Relaxed structures: F-43m HfPdSn(110) on R-3m TlSbTe2(10-14)

3 cells of HfPdSn(110) on 2 of TlSbTe2(10-14), with [1-10] along [1-210]; the film is strained by −0.2% and −1.6% in the plane and +0.8% along its normal. The learned potential PET-MAD placed the film on the substrate, for up to three pairs of terminations. DFT then relaxed up to 6 Å on each side of the interface, with the rest of the substrate held and the rest of the film rigid, and the same atoms of each slab alone.

The interface (30 Hf, 30 Pd, 14 Sb, 30 Sn, 28 Te and 14 Tl atoms), relaxed in r2SCAN+rVV10:
146
Lattice="4.4486 0 0 0 18.604 0 0 0 56" pbc="T T F"
Tl 4.444 5.963 6.594
Te 2.215 8.529 6.565
Tl 4.444 15.265 6.594
Te 2.215 17.831 6.565
Sb 4.447 1.208 6.847
Te 2.215 3.542 6.812
Sb 4.447 10.51 6.847
Te 2.215 12.844 6.812
Te 4.442 1.358 9.698
Sb 2.216 3.582 9.728
Te 4.442 10.66 9.698
Sb 2.216 12.884 9.728
Tl 2.221 8.142 9.849
Tl 2.221 17.444 9.849
Te 4.444 5.654 9.924
Te 4.444 14.957 9.924
Te 2.224 3.303 12.956
Te 2.224 12.605 12.956
Tl 0 0.792 13.079
Sb 0 5.443 13.079
Tl 0 10.094 13.079
Sb 0 14.745 13.079
Te 2.224 7.583 13.202
Te 2.224 16.885 13.202
Te 0 5.431 16.168
Te 0 14.733 16.168
Tl 2.224 2.92 16.291
Sb 2.224 7.571 16.291
Tl 2.224 12.222 16.291
Sb 2.224 16.873 16.291
Te 0 0.408 16.414
Te 0 9.71 16.414
Te 2.224 7.558 19.38
Te 2.224 16.86 19.38
Sb 0 0.396 19.503
Tl 0 5.047 19.503
Sb 0 9.698 19.503
Tl 0 14.349 19.503
Te 2.224 2.536 19.626
Te 2.224 11.838 19.626
Te 4.412 0.391 22.483
Sb 2.11 11.941 22.516
Sb 1.922 2.581 22.626
Tl 2.137 7.091 22.646
Te 0.081 9.696 22.562
Te 4.412 4.741 22.727
Tl 2.192 16.483 22.686
Te 0.056 13.978 22.813
Te 1.143 2.208 25.526
Tl 3.22 8.684 25.553
Te 0.862 16.973 25.887
Sb 3.154 4.113 26.438
Sb 3.087 15.161 26.601
Te 1.012 6.356 26.715
Te 3.162 11.466 27.097
Tl 3.116 0.46 27.362
Hf 0.945 11.136 28.933
Hf 0.895 17.169 28.86
Pd 3.142 3.323 29.034
Hf 0.919 4.765 29.057
Sn 0.951 8.048 29.094
Pd 3.176 9.51 29.101
Sn 0.901 14.098 29.09
Pd 3.125 15.68 29.128
Sn 0.908 1.707 29.164
Pd 0.93 6.347 31.245
Pd 0.907 0.108 31.312
Hf 3.137 1.684 31.292
Sn 3.151 4.792 31.293
Hf 3.159 7.904 31.253
Sn 3.155 10.993 31.315
Pd 0.928 12.531 31.318
Hf 3.147 14.087 31.334
Sn 3.132 17.192 31.294
Sn 0.919 1.68 33.537
Pd 3.146 3.243 33.537
Hf 0.923 4.794 33.522
Sn 0.928 7.872 33.526
Pd 3.151 9.425 33.541
Hf 0.927 10.978 33.539
Hf 0.92 17.183 33.534
Sn 0.922 14.085 33.553
Pd 3.145 15.638 33.556
Pd 0.924 0.13 35.784
Hf 3.147 1.683 35.784
Sn 3.148 4.775 35.783
Pd 0.924 6.332 35.784
Hf 3.147 7.884 35.784
Sn 3.148 10.977 35.783
Pd 0.924 12.533 35.784
Hf 3.147 14.086 35.784
Sn 3.148 17.178 35.783
Sn 0.924 1.675 38.029
Pd 3.149 3.231 38.03
Hf 0.922 4.784 38.03
Sn 0.924 7.876 38.029
Pd 3.149 9.432 38.03
Hf 0.922 10.985 38.03
Sn 0.924 14.077 38.029
Pd 3.149 15.633 38.03
Hf 0.922 17.186 38.03
Pd 0.924 0.13 40.276
Hf 3.147 1.683 40.276
Sn 3.148 4.775 40.276
Pd 0.924 6.332 40.276
Hf 3.147 7.884 40.276
Sn 3.148 10.977 40.276
Pd 0.924 12.533 40.276
Hf 3.147 14.086 40.276
Sn 3.148 17.178 40.276
Sn 0.924 1.675 42.522
Pd 3.149 3.231 42.523
Hf 0.922 4.784 42.523
Sn 0.924 7.876 42.522
Pd 3.149 9.432 42.523
Hf 0.922 10.985 42.523
Sn 0.924 14.077 42.522
Pd 3.149 15.633 42.523
Hf 0.922 17.186 42.523
Pd 0.924 0.13 44.769
Hf 3.147 1.683 44.769
Sn 3.148 4.775 44.768
Pd 0.924 6.332 44.769
Hf 3.147 7.884 44.769
Sn 3.148 10.977 44.768
Pd 0.924 12.533 44.769
Hf 3.147 14.086 44.769
Sn 3.148 17.178 44.768
Sn 0.923 1.688 47.01
Pd 3.149 3.235 46.985
Sn 0.923 7.889 47.01
Pd 3.149 9.437 46.985
Sn 0.923 14.09 47.01
Pd 3.149 15.638 46.985
Hf 0.925 4.787 47.064
Hf 0.925 10.989 47.064
Hf 0.925 17.19 47.064
Pd 0.919 0.106 49.186
Hf 3.146 1.653 49.151
Pd 0.919 6.308 49.186
Hf 3.146 7.855 49.151
Pd 0.919 12.509 49.186
Hf 3.146 14.056 49.151
Sn 3.141 4.671 49.464
Sn 3.141 10.872 49.464
Sn 3.141 17.073 49.464

The strained slab of F-43m HfPdSn(110) alone (30 Hf, 30 Pd and 30 Sn atoms), relaxed in r2SCAN+rVV10:
90
Lattice="4.4486 0 0 0 18.604 0 0 0 34.56" pbc="T T F"
Sn 0.934 1.559 6.958
Sn 0.934 7.76 6.958
Sn 0.934 13.961 6.958
Pd 3.158 3.25 7.261
Hf 0.934 4.753 7.294
Pd 3.158 9.452 7.261
Hf 0.934 10.954 7.294
Pd 3.158 15.653 7.261
Hf 0.934 17.156 7.294
Pd 0.934 0.136 9.431
Hf 3.158 1.725 9.367
Sn 3.158 4.824 9.44
Pd 0.934 6.337 9.431
Hf 3.158 7.926 9.367
Sn 3.158 11.026 9.44
Pd 0.934 12.539 9.431
Hf 3.158 14.128 9.367
Sn 3.158 17.227 9.44
Sn 0.933 1.704 11.656
Pd 3.157 3.265 11.661
Hf 0.933 4.808 11.67
Sn 0.933 7.905 11.656
Pd 3.157 9.466 11.661
Hf 0.933 11.01 11.67
Sn 0.933 14.107 11.656
Pd 3.157 15.668 11.661
Hf 0.933 17.211 11.67
Pd 0.934 0.162 13.908
Hf 3.156 1.715 13.908
Sn 3.158 4.807 13.907
Pd 0.934 6.363 13.908
Hf 3.156 7.916 13.908
Sn 3.158 11.008 13.907
Pd 0.934 12.564 13.908
Hf 3.156 14.117 13.908
Sn 3.158 17.209 13.907
Sn 0.934 1.706 16.153
Pd 3.158 3.262 16.154
Hf 0.932 4.815 16.154
Sn 0.934 7.907 16.153
Pd 3.158 9.464 16.154
Hf 0.932 11.017 16.154
Sn 0.934 14.109 16.153
Pd 3.158 15.665 16.154
Hf 0.932 17.218 16.154
Pd 0.934 0.162 18.4
Hf 3.156 1.715 18.4
Sn 3.158 4.807 18.4
Pd 0.934 6.363 18.4
Hf 3.156 7.916 18.4
Sn 3.158 11.008 18.4
Pd 0.934 12.564 18.4
Hf 3.156 14.117 18.4
Sn 3.158 17.209 18.4
Sn 0.934 1.706 20.646
Pd 3.158 3.262 20.647
Hf 0.932 4.815 20.647
Sn 0.934 7.907 20.646
Pd 3.158 9.464 20.647
Hf 0.932 11.017 20.647
Sn 0.934 14.109 20.646
Pd 3.158 15.665 20.647
Hf 0.932 17.218 20.647
Pd 0.934 0.162 22.893
Hf 3.156 1.715 22.893
Sn 3.158 4.807 22.892
Pd 0.934 6.363 22.893
Hf 3.156 7.916 22.893
Sn 3.158 11.008 22.892
Pd 0.934 12.564 22.893
Hf 3.156 14.117 22.893
Sn 3.158 17.209 22.892
Sn 0.933 1.719 25.134
Pd 3.159 3.267 25.109
Sn 0.933 7.921 25.134
Pd 3.159 9.468 25.109
Sn 0.933 14.122 25.134
Pd 3.159 15.669 25.109
Hf 0.934 4.819 25.188
Hf 0.934 11.02 25.188
Hf 0.934 17.222 25.188
Pd 0.928 0.138 27.31
Hf 3.156 1.685 27.275
Pd 0.928 6.339 27.31
Hf 3.156 7.886 27.275
Pd 0.928 12.541 27.31
Hf 3.156 14.088 27.275
Sn 3.151 4.702 27.588
Sn 3.151 10.904 27.588
Sn 3.151 17.105 27.588
